Relaxed point defects in Y3BiS6 (P21/m)

Each is one defect in a periodic cell, named by the atoms that it adds and removes. Nearby atoms may have rearranged, and its site needn't be the most stable one. Unless it was free, the lattice is the bulk crystal's, which may come from another functional.

Cl in place of one S atom (Bi6ClS35Y18, charge -1), loosely relaxed in HSE06:
60
Lattice="-11.1569 0 0.0016 3.6921 0 -10.7334 0 -12.0394 0" pbc="T T T"
S 2.276 -9.068 -10.125
S 2.328 -5.025 -10.086
S 2.341 -1.084 -10.077
Y -0.436 -8.902 -9.895
Y -0.362 -0.921 -9.86
S -3.122 -8.918 -9.782
S -3.069 -4.967 -9.778
Y -0.368 -5.027 -9.815
S -3.065 -0.966 -9.757
Y -7.43 -11.064 -8.979
Y -7.383 -7.081 -9.004
Y -7.269 -3.086 -8.94
Cl -0.56 -10.961 -7.997
S -0.676 -6.988 -7.971
S -0.584 -2.948 -8.01
S -5.912 -5.2 -7.924
S -5.908 -9.128 -7.843
S -5.903 -0.927 -7.784
Bi -3.213 -2.947 -7.468
Bi -3.411 -7.036 -7.378
Bi -3.972 -11.033 -7.081
S -8.714 -7.095 -6.654
S -8.718 -3.015 -6.652
S -8.69 -11.094 -6.584
S -2.385 -9.036 -5.764
S -2.362 -4.923 -5.797
S -2.399 -1.043 -5.713
Y -7.403 -5.057 -5.492
S -5.479 -3.154 -5.506
Y -7.361 -9.06 -5.42
Y -7.344 -1.057 -5.354
Y -0.089 -11.071 -5.258
Y -0.097 -7.065 -5.32
Y -0.062 -3.023 -5.34
S -5.233 -7.153 -5.145
S -5.276 -10.968 -4.9
S 1.246 -9.059 -4.174
S 1.206 -5.049 -4.18
S 1.267 -1.033 -4.144
Bi -4.247 -4.465 -3.624
Bi -4.128 -8.799 -3.439
Bi -3.818 -1.551 -3.074
S -1.514 -7.072 -2.982
S -1.444 -11.045 -2.949
S -1.401 -2.978 -2.907
S -6.848 -4.885 -2.761
S -6.803 -8.979 -2.721
S -6.669 -1.019 -2.698
Y -0.082 -9.052 -1.813
Y -0.099 -5.076 -1.792
Y -0.016 -0.971 -1.754
S -4.318 -6.974 -0.958
Y -6.976 -10.996 -0.866
Y -7.025 -6.941 -0.922
Y -7.04 -2.947 -0.884
S -4.301 -10.93 -0.837
S -4.273 -2.957 -0.77
S -9.739 -7.04 -0.688
S -9.704 -11.023 -0.618
S -9.726 -3.049 -0.645

Co in place of one Y atom (Bi6CoS36Y17), loosely relaxed in r2SCAN:
60
Lattice="-11.1569 0 0.0016 3.6921 0 -10.7334 0 -12.0394 0" pbc="T T T"
S -3.068 -9.399 -10.075
S 2.339 -9.087 -10.079
S 2.34 -0.943 -10.079
S -3.065 -0.636 -10.073
S 2.266 -5.015 -10.047
Y -0.363 -8.998 -9.875
Y -0.36 -1.041 -9.872
S -3.182 -5.015 -9.827
Y -0.474 -5.021 -9.79
Y -7.168 -11.034 -9.017
Y -7.364 -7.025 -8.948
Y -7.363 -3.006 -8.947
S -0.548 -11.036 -8.054
S -0.742 -7.07 -8.045
S -0.737 -2.967 -8.043
S -5.822 -8.983 -7.773
S -5.823 -1.047 -7.775
Bi -3.221 -11.043 -7.693
S -5.919 -5.017 -7.713
Bi -3.553 -7.022 -7.135
Bi -3.544 -3.014 -7.139
S -8.611 -11.033 -6.64
S -8.69 -7.063 -6.585
S -8.688 -2.963 -6.586
S -2.333 -9.02 -5.758
S -2.331 -1.007 -5.761
S -2.42 -5.014 -5.66
Y -0.121 -7.067 -5.357
Y -7.464 -5.013 -5.389
Y -0.119 -2.983 -5.353
Y -0.074 -11.045 -5.341
Y -7.36 -9.069 -5.347
Y -7.357 -0.955 -5.348
S -5.098 -11.037 -5.061
S -5.216 -7.058 -4.897
S -5.216 -2.978 -4.898
S 1.234 -9.049 -4.164
S 1.163 -5.024 -4.176
S 1.237 -0.996 -4.163
Bi -4.118 -9.154 -3.347
Bi -4.126 -0.891 -3.34
Bi -4.184 -5.019 -3.198
S -1.548 -7.056 -2.96
S -1.551 -2.978 -2.96
S -1.578 -11.039 -2.95
S -6.878 -5.017 -2.698
S -6.798 -9.289 -2.582
S -6.802 -0.743 -2.578
Y -0.043 -9.063 -1.777
Y -0.176 -5.017 -1.803
Y -0.043 -0.975 -1.778
S -4.531 -11.04 -1.069
Co -6.762 -11.035 -0.983
S -4.362 -6.996 -0.981
S -4.366 -3.036 -0.984
Y -7.102 -7.095 -0.868
Y -7.106 -2.939 -0.868
S -9.572 -11.04 -0.73
S -9.78 -7.006 -0.654
S -9.78 -3.032 -0.653

Co in place of one Y atom (Bi6CoS36Y17, charge +2), loosely relaxed in r2SCAN:
60
Lattice="-11.1569 0 0.0016 3.6921 0 -10.7334 0 -12.0394 0" pbc="T T T"
S -3.045 -9.501 -10.317
S 2.357 -9.057 -10.127
S 2.353 -0.923 -10.06
Y -0.349 -9.05 -9.965
S 2.274 -4.953 -10.034
S -3.071 -0.724 -10.036
Y -0.32 -1.077 -9.784
S -3.177 -5.089 -9.739
Y -0.428 -5.081 -9.697
Y -7.187 -10.995 -9.01
Y -7.384 -6.988 -8.973
Y -7.358 -2.955 -8.898
S -0.575 -11.011 -8.062
S -0.804 -7.181 -8.084
S -0.78 -2.997 -7.988
Bi -3.217 -11.085 -7.931
S -5.834 -8.93 -7.792
S -5.916 -5.003 -7.682
S -5.822 -0.957 -7.674
Bi -3.711 -6.856 -7.136
Bi -3.6 -2.904 -7.032
S -8.656 -11 -6.67
S -8.758 -6.934 -6.653
S -8.705 -2.911 -6.563
S -2.294 -8.988 -5.787
S -2.467 -0.863 -5.743
S -2.439 -4.985 -5.624
Y -7.466 -8.963 -5.476
Y -0.067 -10.955 -5.358
Y -0.145 -6.988 -5.424
Y -7.501 -4.961 -5.358
Y -0.151 -2.908 -5.332
Y -7.414 -0.916 -5.304
S -5.232 -7.061 -4.86
S -5.271 -3.007 -4.848
S -5.519 -10.729 -4.411
S 1.246 -8.936 -4.182
S 1.103 -4.963 -4.159
S 1.205 -0.915 -4.145
Bi -3.43 -9.03 -3.45
Bi -4.251 -5.142 -3.223
S -1.551 -7.074 -2.951
Bi -4.086 -1.214 -3.019
S -1.54 -10.948 -2.929
S -6.726 -9.935 -2.886
S -1.584 -2.894 -2.926
S -6.929 -5.087 -2.65
S -6.792 -1.004 -2.52
Y -0.187 -4.957 -1.767
Y 0.099 -9.051 -1.74
Y -0.008 -0.945 -1.735
Co -6.722 -11.283 -1.058
S -4.487 -11.224 -1.043
S -4.37 -6.979 -0.974
S -4.37 -3.059 -0.925
Y -7.072 -7.03 -0.758
Y -7.134 -3.06 -0.786
S -9.536 -11.057 -0.714
S -9.753 -6.94 -0.666
S -9.801 -3.012 -0.619

Co in place of one Y atom (Bi6CoS36Y17, charge +4, atomic moments summing to 1.9 μB), loosely relaxed in r2SCAN:
60
Lattice="-11.1569 0 0.0016 3.6921 0 -10.7334 0 -12.0394 0" pbc="T T T"
S 2.227 -8.924 -10.104
S 2.302 -5.058 -10.073
S 2.144 -1.144 -10.101
Y -0.447 -8.951 -10.007
S -3.171 -8.982 -9.789
Y -0.343 -4.977 -9.831
Y -0.558 -1.068 -9.823
S -3.092 -5.083 -9.732
S -3.254 -1.095 -9.733
Y -7.329 -7.014 -8.994
Y -7.399 -3.053 -8.996
Y -7.863 -11.075 -8.898
S -0.31 -10.936 -8.177
S -0.542 -7.049 -8.063
S -0.756 -2.975 -7.931
S -6.068 -9.227 -7.793
S -5.858 -5.013 -7.753
S -6.125 -0.894 -7.778
Bi -3.156 -7.152 -7.67
Bi -3.527 -3.423 -7.526
Bi -4.295 -11.077 -7.418
S -8.605 -7.085 -6.6
S -8.65 -3.052 -6.588
S -1.129 -10.953 -6.308
S -8.865 -11.05 -6.247
S -2.231 -9.191 -5.886
S -2.308 -5.122 -5.831
Y -7.365 -5.047 -5.379
Y -7.348 -9.057 -5.304
Y 0.006 -7.17 -5.347
Y 0.029 -3.14 -5.335
Y -7.41 -1.045 -5.319
S -5.003 -7.192 -5.041
S -5.029 -2.968 -5.017
S -5.184 -11.12 -4.93
Co 0.476 -11.051 -4.664
S 1.242 -5.136 -4.137
S 1.233 -1.055 -4.083
S 1.338 -9.075 -3.994
Bi -3.933 -5.111 -3.556
S -1.296 -11.086 -3.198
Bi -4.185 -8.945 -3.19
S -1.585 -7.101 -3.062
S -1.605 -3.027 -3.105
Bi -4.255 -1.202 -3.057
S -6.748 -5.012 -2.758
S -6.79 -9.124 -2.655
S -6.863 -1.026 -2.664
Y -0.195 -5.068 -1.842
Y -0.125 -9.075 -1.738
Y -0.157 -1.054 -1.748
S -4.368 -6.978 -1.054
S -4.373 -11.095 -0.955
Y -7.135 -7.018 -1.011
S -4.388 -3.024 -0.975
Y -7.161 -3.058 -0.909
Y -7.208 -11.1 -0.772
S -9.789 -7.026 -0.691
S -9.826 -3.082 -0.688
S -9.899 -11.091 -0.462

Co in place of one Y atom (Bi6CoS36Y17, charge -2, atomic moments summing to 1.9 μB), loosely relaxed in r2SCAN:
60
Lattice="-11.1569 0 0.0016 3.6921 0 -10.7334 0 -12.0394 0" pbc="T T T"
S 2.335 -9.06 -10.087
S 2.268 -5.014 -10.113
S 2.339 -0.963 -10.087
S -3.096 -9.071 -9.791
Y -0.367 -9.043 -9.838
S -3.165 -5.025 -9.822
Y -0.446 -5.023 -9.843
S -3.094 -0.97 -9.793
Y -0.364 -1.004 -9.835
Y -7.374 -7.024 -8.984
Y -7.375 -3.004 -8.986
Y -7.229 -11.029 -8.932
S -0.477 -11.043 -7.995
S -0.684 -7.027 -8.041
S -0.683 -3.018 -8.035
S -5.858 -8.93 -7.783
S -5.955 -5.014 -7.786
S -5.864 -1.095 -7.789
Bi -2.997 -11.047 -7.422
Bi -3.511 -7.038 -7.275
Bi -3.493 -2.996 -7.278
S -8.521 -11.029 -6.652
S -8.697 -7.042 -6.607
S -8.699 -2.984 -6.606
S -2.378 -8.944 -5.752
S -2.389 -5.02 -5.725
S -2.38 -1.096 -5.749
Y -7.363 -9.052 -5.424
Y -0.091 -7.139 -5.38
Y -7.438 -5.014 -5.415
Y -0.091 -2.892 -5.373
Y -7.371 -0.974 -5.43
S -5.08 -11.055 -5.013
S -5.192 -6.996 -5.012
S -5.187 -3.046 -5.004
Co 0.055 -11.025 -4.231
S 1.227 -9.111 -4.174
S 1.145 -5.017 -4.218
S 1.223 -0.906 -4.179
Bi -4.015 -9.149 -3.397
Bi -4.134 -5.064 -3.389
Bi -4.082 -0.995 -3.386
S -1.577 -7.035 -3.001
S -1.574 -2.992 -3.001
S -1.713 -11.026 -2.876
S -6.802 -9.027 -2.74
S -6.862 -5.027 -2.735
S -6.818 -1.024 -2.737
Y -0.114 -9.046 -1.86
Y -0.121 -0.981 -1.865
Y -0.144 -5.012 -1.84
S -4.357 -11.048 -0.99
S -4.342 -7.018 -0.978
S -4.347 -3.015 -0.981
Y -7.076 -11.033 -0.934
Y -7.069 -7.043 -0.892
Y -7.072 -3.013 -0.883
S -9.758 -11.037 -0.696
S -9.783 -7.012 -0.698
S -9.783 -3.01 -0.703

Co in place of one Y atom (Bi6CoS36Y17, charge -4, atomic moments summing to 1.9 μB), loosely relaxed in r2SCAN:
60
Lattice="-11.1569 0 0.0016 3.6921 0 -10.7334 0 -12.0394 0" pbc="T T T"
S 2.243 -4.968 -10.184
S 2.334 -9.055 -10.114
S 2.351 -0.962 -10.098
S -3.078 -9.087 -9.793
Y -0.358 -9.021 -9.766
S -3.182 -5.057 -9.844
Y -0.484 -5.069 -9.813
S -3.079 -1.027 -9.761
Y -0.348 -1.102 -9.706
Y -7.225 -11.01 -8.951
Y -7.446 -6.961 -9.048
Y -7.396 -3.007 -9.011
S -0.724 -7.042 -7.996
S -0.704 -3.093 -7.954
S -0.47 -11.063 -7.922
S -5.911 -8.811 -7.947
S -5.974 -4.999 -7.889
S -5.869 -1.116 -7.841
Bi -3.003 -11.063 -7.446
Bi -3.66 -7.06 -7.23
Bi -3.637 -2.967 -7.157
S -8.608 -11.038 -6.729
S -8.757 -6.99 -6.685
S -8.697 -2.935 -6.639
S -2.431 -8.985 -5.774
S -2.429 -5.035 -5.691
S -2.464 -1.043 -5.69
S -5.445 -10.869 -5.49
Y -7.418 -9.02 -5.513
Y -7.418 -4.985 -5.477
Y -0.138 -7.111 -5.371
Y -7.316 -0.925 -5.432
Y -0.087 -2.891 -5.347
S -5.33 -6.892 -5.083
S -5.281 -3.121 -5.023
S 1.181 -5.012 -4.262
Co 0.194 -11.07 -4.218
S 1.23 -9.065 -4.212
S 1.325 -0.971 -4.151
Bi -4.22 -9.578 -3.56
Bi -4.168 -5.042 -3.452
S -1.507 -7.023 -2.975
S -1.466 -3.011 -2.973
Bi -3.875 -0.491 -3.049
S -6.859 -9.132 -2.75
S -1.505 -11.051 -2.747
S -6.895 -5.036 -2.745
S -6.706 -0.968 -2.728
Y -0.084 -5.022 -1.875
Y -0.054 -9.008 -1.85
Y -0.014 -1.025 -1.823
Y -7.012 -11.082 -0.886
Y -6.994 -7.07 -0.909
S -4.315 -7.053 -0.921
S -4.304 -3.083 -0.873
Y -6.98 -3.023 -0.892
S -4.277 -11.122 -0.723
S -9.682 -11.029 -0.668
S -9.728 -7.007 -0.706
S -9.707 -3.039 -0.676

Co in place of one Y atom (Bi6CoS36Y17, charge -3, atomic moments summing to 1.1 μB), relaxed in r2SCAN:
60
Lattice="-11.1569 0 0.0016 3.6921 0 -10.7334 0 -12.0394 0" pbc="T T T"
S 2.359 -9.044 -10.119
S 2.293 -4.975 -10.105
S 2.348 -0.919 -10.106
Y -0.416 -5.029 -9.852
S -3.082 -9.01 -9.787
Y -0.366 -9.019 -9.772
S -3.133 -4.994 -9.829
S -3.082 -1.005 -9.794
Y -0.366 -0.976 -9.794
Y -7.37 -6.994 -8.98
Y -7.357 -2.956 -8.981
Y -7.164 -10.997 -8.942
S -0.311 -11.035 -7.963
S -0.659 -6.99 -8.028
S -0.657 -3.012 -8.015
S -5.863 -8.875 -7.754
S -5.945 -4.968 -7.816
S -5.874 -1.064 -7.777
Bi -3.393 -2.98 -7.404
Bi -3.6 -6.997 -7.292
Bi -2.715 -10.988 -6.873
S -8.458 -10.965 -6.656
S -8.692 -6.971 -6.63
S -8.712 -2.976 -6.629
S -2.397 -8.66 -5.65
S -2.383 -5.007 -5.749
S -2.368 -1.374 -5.536
Y -7.423 -0.957 -5.461
Y -7.411 -8.966 -5.375
Y -7.4 -4.973 -5.408
Y -0.045 -7.083 -5.35
Y -0.09 -2.943 -5.307
Co -0.825 -11.859 -5.054
S -5.241 -6.916 -5.03
S -5.199 -3.026 -5.014
S -5.016 -11.053 -4.931
S 1.115 -0.843 -4.263
S 1.251 -9.018 -4.176
S 1.224 -4.999 -4.166
Bi -4.06 -5.057 -3.468
Bi -3.981 -9.215 -3.271
Bi -4.226 -1.078 -3.297
S -1.676 -11.003 -3.093
S -1.529 -6.981 -2.938
S -1.543 -3.05 -2.891
S -6.772 -9.047 -2.715
S -6.822 -5.015 -2.725
S -6.91 -0.976 -2.742
Y -0.06 -9.009 -1.903
Y -0.146 -0.96 -1.906
Y -0.071 -4.998 -1.801
S -4.321 -11.036 -0.973
S -4.329 -2.978 -0.955
Y -7.014 -7.04 -0.894
S -4.298 -7.019 -0.944
Y -7.05 -2.996 -0.889
S -9.745 -11.031 -0.756
Y -7.05 -11.001 -0.829
S -9.737 -7.021 -0.671
S -9.76 -2.939 -0.697

Co in place of one Y atom (Bi6CoS36Y17, charge -1, atomic moments summing to 2.8 μB), loosely relaxed in r2SCAN:
60
Lattice="-11.1569 0 0.0016 3.6921 0 -10.7334 0 -12.0394 0" pbc="T T T"
S 2.328 -9.118 -10.079
S 2.341 -1.01 -10.064
S 2.285 -5.047 -10.05
S -3.121 -9.228 -9.916
Y -0.386 -9.023 -9.892
Y -0.426 -5.052 -9.851
Y -0.369 -1.006 -9.878
S -3.143 -5.009 -9.792
S -3.088 -1.053 -9.681
Y -7.216 -11.077 -8.988
Y -7.373 -7.068 -8.934
Y -7.337 -3.052 -8.917
S -0.694 -7.051 -8.053
S -0.585 -11.013 -8.049
S -0.6 -3.012 -8.032
S -5.869 -9.036 -7.763
S -5.916 -5.085 -7.74
S -5.886 -1.071 -7.73
Bi -3.253 -10.803 -7.581
Bi -3.286 -2.672 -7.526
Bi -3.489 -6.807 -7.251
S -8.654 -11.087 -6.625
S -8.701 -7.056 -6.58
S -8.682 -3.029 -6.567
S -2.346 -9.005 -5.755
S -2.316 -5.041 -5.681
S -2.291 -0.97 -5.747
Y -7.396 -9.077 -5.393
Y -7.404 -5.042 -5.365
Y -0.1 -11.078 -5.34
Y -0.138 -7.057 -5.349
Y -0.122 -3.029 -5.325
Y -7.385 -1.014 -5.339
S -5.138 -11.024 -5.032
S -5.164 -7.012 -4.969
S -5.183 -2.977 -4.948
S 1.21 -9.071 -4.174
S 1.19 -5.054 -4.147
S 1.213 -1.039 -4.147
Bi -4.082 -4.87 -3.392
Bi -4.164 -9.045 -3.344
Bi -4.256 -0.864 -3.288
S -1.559 -11.072 -2.946
S -1.541 -7.106 -2.935
S -1.565 -3.055 -2.946
S -6.843 -9.107 -2.704
S -6.838 -5.021 -2.692
S -6.885 -0.78 -2.601
Y -0.053 -9.111 -1.784
Y -0.15 -5.073 -1.789
Y -0.08 -1.007 -1.777
Co -6.977 -10.845 -1.052
S -4.504 -11.062 -1.014
S -4.353 -7.043 -0.974
S -4.365 -3.003 -0.975
Y -7.087 -7.061 -0.884
Y -7.104 -2.966 -0.907
S -9.588 -11.094 -0.708
S -9.77 -7.057 -0.635
S -9.786 -3.056 -0.648

Co in place of one Y atom (Bi6CoS36Y17, charge +1, atomic moments summing to 2.7 μB), relaxed in r2SCAN:
60
Lattice="-11.1569 0 0.0016 3.6921 0 -10.7334 0 -12.0394 0" pbc="T T T"
S 2.442 -9.097 -10.21
S 2.353 -0.952 -10.092
S 2.233 -4.968 -10.048
Y -0.286 -9 -9.886
Y -0.333 -1.003 -9.867
S -3.003 -9.084 -9.801
Y -0.46 -5.04 -9.812
S -3.054 -0.862 -9.767
S -3.184 -4.997 -9.748
Y -7.202 -11.042 -8.978
Y -7.353 -3.008 -8.93
Y -7.577 -7.039 -8.848
S -0.572 -7.045 -8.081
S -0.689 -2.989 -8.03
S -0.476 -11.075 -7.906
S -5.83 -8.914 -7.816
S -6.038 -5.087 -7.685
S -5.877 -1.056 -7.745
Bi -3.121 -11.159 -7.41
Bi -3.776 -6.909 -7.3
Bi -3.368 -3.014 -7.286
S -8.432 -10.927 -6.557
S -8.727 -3.052 -6.596
S -8.733 -7.303 -6.319
Co 0.633 -11.401 -5.861
S -2.454 -8.829 -5.883
S -2.389 -5.022 -5.694
S -2.391 -1.085 -5.705
Y -0.228 -7.098 -5.435
Y -0.145 -3.023 -5.356
Y -7.38 -1.068 -5.41
Y -6.976 -9.053 -5.318
Y -7.525 -5.088 -5.321
S -5.22 -3.032 -4.988
S -5.05 -10.997 -4.891
S -5.197 -6.946 -4.907
S 0.197 -9.83 -4.308
S 1.158 -0.967 -4.28
S 1.098 -5.094 -4.152
Bi -3.475 -8.881 -3.463
Bi -4.27 -1.003 -3.354
Bi -4.26 -4.883 -3.237
S -1.31 -10.624 -3.095
S -1.411 -7.151 -2.918
S -1.577 -2.957 -2.941
S -7.806 -8.917 -2.688
S -6.903 -4.963 -2.659
S -6.894 -1.016 -2.714
Y -0.188 -4.973 -1.755
Y -0.081 -1.031 -1.823
Y 0.515 -8.932 -1.714
S -4.204 -11.036 -1.066
Y -6.971 -10.931 -0.996
S -4.367 -7.007 -1.024
S -4.378 -3.011 -0.974
Y -7.089 -7.029 -0.843
Y -7.101 -2.973 -0.78
S -9.798 -2.986 -0.687
S -9.654 -11.191 -0.642
S -9.759 -6.79 -0.424

Co in place of one Y atom (Bi6CoS36Y17, charge +3, atomic moments summing to 0.9 μB), loosely relaxed in r2SCAN:
60
Lattice="-11.1569 0 0.0016 3.6921 0 -10.7334 0 -12.0394 0" pbc="T T T"
S -3.06 -9.548 -10.369
S 2.346 -9.033 -10.135
S 2.36 -0.924 -10.101
S -3.058 -0.725 -10.073
Y -0.342 -9.065 -9.961
S 2.265 -4.951 -10.046
Y -0.305 -1.105 -9.841
S -3.207 -5.098 -9.732
Y -0.443 -5.068 -9.728
Y -7.219 -10.989 -9.018
Y -7.384 -6.977 -8.977
Y -7.361 -2.943 -8.914
S -0.619 -11.044 -8.086
S -0.834 -7.184 -8.1
Bi -3.275 -11.047 -8.019
S -0.813 -2.992 -8.019
S -5.822 -8.934 -7.822
S -5.916 -4.976 -7.663
S -5.808 -0.947 -7.709
Bi -3.674 -6.888 -7.111
Bi -3.649 -3.019 -7.059
S -8.666 -10.985 -6.687
S -8.763 -6.927 -6.664
S -8.702 -2.895 -6.579
S -2.309 -8.992 -5.798
S -2.41 -0.92 -5.756
S -2.451 -4.989 -5.615
Y -7.456 -8.948 -5.497
Y -0.058 -10.956 -5.394
Y -0.154 -6.998 -5.442
Y -7.529 -4.949 -5.373
Y -0.13 -2.906 -5.399
Y -7.396 -0.887 -5.324
S -5.245 -7.074 -4.845
S -5.243 -2.944 -4.821
S -5.507 -10.777 -4.466
S 1.241 -8.946 -4.189
S 1.067 -4.955 -4.169
S 1.219 -0.916 -4.172
Bi -3.489 -8.928 -3.481
Bi -3.627 -1.137 -3.323
Bi -4.34 -5.065 -3.16
S -1.572 -11 -2.96
S -1.565 -7.083 -2.966
S -1.586 -2.85 -2.958
S -6.693 -9.989 -2.939
S -6.982 -5.08 -2.663
S -6.91 -0.962 -2.494
Y 0.059 -9.049 -1.762
Y -0.198 -4.983 -1.759
Y 0.064 -0.929 -1.737
Co -6.652 -11.331 -1.114
S -4.425 -11.205 -1.073
S -4.414 -7.002 -0.992
S -4.402 -3.088 -0.961
Y -7.105 -7.014 -0.761
Y -7.134 -3.07 -0.783
S -9.577 -11.016 -0.708
S -9.783 -6.947 -0.687
S -9.809 -3.037 -0.638

Ge in place of one Bi atom (Bi5GeS36Y18, charge +1), loosely relaxed in r2SCAN:
60
Lattice="-11.1569 0 0.0016 3.6921 0 -10.7334 0 -12.0394 0" pbc="T T T"
S 2.333 -5.095 -10.06
S 2.273 -9.097 -10.015
S 2.29 -1.123 -10.023
Y -0.416 -8.811 -9.858
Y -0.343 -4.859 -9.932
Y -0.411 -1.005 -9.95
S -3.139 -8.807 -9.805
S -3.094 -4.953 -9.812
S -3.095 -1.026 -9.773
Y -7.331 -7.095 -8.95
Y -7.412 -11.149 -8.944
Y -7.289 -3.109 -8.921
S -0.572 -6.769 -8.07
S -0.574 -2.892 -8.052
S -5.87 -5.138 -7.759
S -5.917 -9.192 -7.729
Bi -3.25 -6.78 -7.702
S -5.872 -1.026 -7.731
S -0.739 -10.18 -7.508
Bi -3.292 -2.719 -7.418
Ge -4.173 -10.877 -7.153
S -8.741 -11.21 -6.575
S -8.667 -7.168 -6.594
S -8.632 -3.112 -6.569
S -2.116 -9.272 -6.239
S -2.273 -4.989 -5.814
S -2.201 -1.032 -5.725
Y -7.445 -9.192 -5.384
Y -0.072 -7.148 -5.379
Y -7.375 -5.143 -5.399
Y -0.069 -3.105 -5.347
Y -7.356 -1.108 -5.319
Y -0.046 -11.206 -5.157
S -5.058 -2.992 -5.065
S -5.16 -11.028 -4.963
S -5.018 -7.125 -5.026
S 1.205 -5.153 -4.156
S 1.207 -9.127 -4.072
S 1.277 -1.187 -4.043
Bi -3.925 -5.045 -3.613
Bi -3.869 -1.075 -3.511
Bi -4.297 -8.886 -3.101
S -1.605 -7.129 -3.055
S -1.585 -3.094 -2.965
S -1.593 -11.175 -2.891
S -6.761 -4.946 -2.785
S -6.89 -9.013 -2.698
S -6.733 -0.854 -2.684
Y -0.198 -9.123 -1.757
Y -0.14 -5.118 -1.814
Y -0.103 -1.113 -1.726
S -4.366 -6.952 -1.056
Y -7.149 -6.902 -0.964
Y -7.077 -2.914 -1.011
S -4.322 -2.903 -1.014
S -4.359 -10.893 -0.793
Y -7.092 -10.985 -0.747
S -9.816 -7.117 -0.679
S -9.76 -3.131 -0.655
S -9.799 -11.097 -0.626

Ge in place of one Bi atom (Bi5GeS36Y18, charge +3), loosely relaxed in r2SCAN:
60
Lattice="-11.1569 0 0.0016 3.6921 0 -10.7334 0 -12.0394 0" pbc="T T T"
S 2.268 -8.973 -10.09
S 2.311 -4.93 -10.067
Y -0.413 -8.96 -9.876
S -3.148 -8.862 -9.917
S 2.345 -0.936 -9.937
S -3.1 -5.098 -9.779
Y -0.367 -5.072 -9.799
Y -0.406 -1.027 -9.81
S -3.076 -1.061 -9.729
Y -7.319 -10.884 -8.978
Y -7.379 -6.976 -8.987
Y -7.308 -3.024 -8.983
S -0.74 -7.097 -7.968
S -0.562 -3.044 -8
S -0.795 -10.844 -7.812
S -5.886 -8.905 -7.796
Bi -3.607 -7.09 -7.841
S -5.812 -5.026 -7.775
S -5.682 -0.763 -7.658
Bi -3.246 -3.172 -7.402
S -2.488 -10.071 -6.921
Ge -3.961 -11.802 -6.57
S -8.677 -10.994 -6.615
S -8.649 -6.888 -6.605
S -8.563 -2.921 -6.597
S -2.211 -4.981 -5.769
S -2.42 -1.135 -5.702
Y -7.389 -8.936 -5.459
Y 0.048 -6.839 -5.361
Y -7.283 -4.93 -5.36
Y -0.008 -2.999 -5.308
Y -7.404 -0.92 -5.304
Y -0.024 -11.042 -5.215
S -4.944 -7.135 -5.016
S -5.105 -3.02 -5.016
S -5.178 -11.051 -4.865
S 1.203 -8.94 -4.186
S 1.316 -4.914 -4.086
S 1.24 -0.989 -4.07
Bi -3.842 -5.108 -3.589
Bi -4.205 -8.93 -3.053
S -1.566 -6.969 -3.098
Bi -4.158 -1.289 -3.126
S -1.578 -10.968 -2.996
S -1.581 -2.958 -2.983
S -6.831 -9.13 -2.766
S -6.697 -4.966 -2.737
S -6.822 -1.001 -2.65
Y -0.143 -8.978 -1.823
Y -0.127 -4.961 -1.793
Y -0.187 -0.929 -1.735
Y -7.136 -6.991 -1.082
S -4.327 -7.043 -1.033
S -4.353 -11.028 -0.878
Y -7.095 -3.023 -0.885
S -4.317 -2.985 -0.899
Y -7.109 -11.072 -0.744
S -9.794 -10.974 -0.682
S -9.796 -6.964 -0.693
S -9.784 -2.948 -0.663

Ge in place of one Bi atom (Bi5GeS36Y18, atomic moments summing to 0.7 μB), loosely relaxed in r2SCAN:
60
Lattice="-11.1569 0 0.0016 3.6921 0 -10.7334 0 -12.0394 0" pbc="T T T"
S 2.279 -5.019 -10.082
S 2.323 -9.06 -10.038
S 2.317 -0.974 -10.037
Y -0.381 -8.981 -9.874
Y -0.419 -5.017 -9.859
Y -0.386 -1.049 -9.871
S -3.111 -8.976 -9.766
S -3.144 -5.011 -9.76
S -3.113 -1.047 -9.759
Y -7.342 -7.01 -8.957
Y -7.344 -3.025 -8.955
Y -7.211 -11.041 -8.936
S -0.629 -11.036 -7.979
S -0.664 -7.024 -8.021
S -0.661 -3.011 -8.019
S -5.887 -8.962 -7.76
S -5.896 -1.074 -7.758
S -5.879 -5.018 -7.748
Bi -3.454 -7.156 -7.431
Bi -3.439 -2.929 -7.428
Ge -2.783 -11.059 -7.074
S -8.664 -11.033 -6.621
S -8.683 -7.012 -6.597
S -8.688 -3.024 -6.596
S -2.34 -5.014 -5.778
S -2.334 -9.141 -5.747
S -2.324 -0.901 -5.739
Y -7.377 -9.017 -5.413
Y -0.071 -7.011 -5.366
Y -7.376 -5.015 -5.386
Y -0.075 -3.044 -5.361
Y -7.383 -1.012 -5.416
Y 0.009 -11.048 -5.26
S -5.132 -11.041 -5.045
S -5.097 -7.06 -5.014
S -5.1 -2.985 -5.014
S 1.233 -9.001 -4.124
S 1.216 -5.026 -4.141
S 1.231 -1.049 -4.121
Bi -3.952 -5.026 -3.495
Bi -4.202 -9.085 -3.341
Bi -4.214 -0.972 -3.334
S -1.558 -11.039 -2.967
S -1.588 -7.032 -3.032
S -1.592 -3.016 -3.028
S -6.841 -9.055 -2.712
S -6.788 -5.013 -2.745
S -6.846 -0.976 -2.712
Y -0.16 -9.033 -1.78
Y -0.145 -5.022 -1.798
Y -0.167 -1.011 -1.779
S -4.35 -11.036 -0.95
S -4.333 -7.028 -0.983
S -4.336 -2.996 -0.985
Y -7.071 -6.99 -0.906
Y -7.076 -3.035 -0.904
Y -7.082 -11.034 -0.788
S -9.771 -11.044 -0.699
S -9.782 -7.028 -0.691
S -9.785 -3.013 -0.691
